Relaxed structures: Im-3m Nb(111) on R-3c Al2O3(0001)

1 cell of Nb(111) on 1 of Al2O3(0001), with [1-10] along [1-210]; the film is strained by +1.9% and +1.9% in the plane and −2.8% along its normal. The learned potential PET-MAD placed the film on the substrate, for up to three pairs of terminations. DFT then relaxed up to 6 Å on each side of the interface, with the rest of the substrate held and the rest of the film rigid, and the same atoms of each slab alone.

The strained slab of Im-3m Nb(111) alone (Nb13), relaxed in r2SCAN+rVV10:
13
Lattice="4.7491 0 0 -2.3745 4.1128 0 0 0 24" pbc="T T F"
Nb 2.366 1.38 6.787
Nb 4.746 0.005 7.487
Nb -0.01 2.75 8.237
Nb 2.367 1.378 9.286
Nb 4.743 0.005 10.185
Nb -0.005 2.746 11.093
Nb 2.38 1.369 12.001
Nb -2.37 4.111 12.93
Nb 0.003 2.741 13.857
Nb 2.378 1.37 14.748
Nb -2.365 4.112 15.791
Nb 0.008 2.741 16.569
Nb 2.38 1.371 17.244
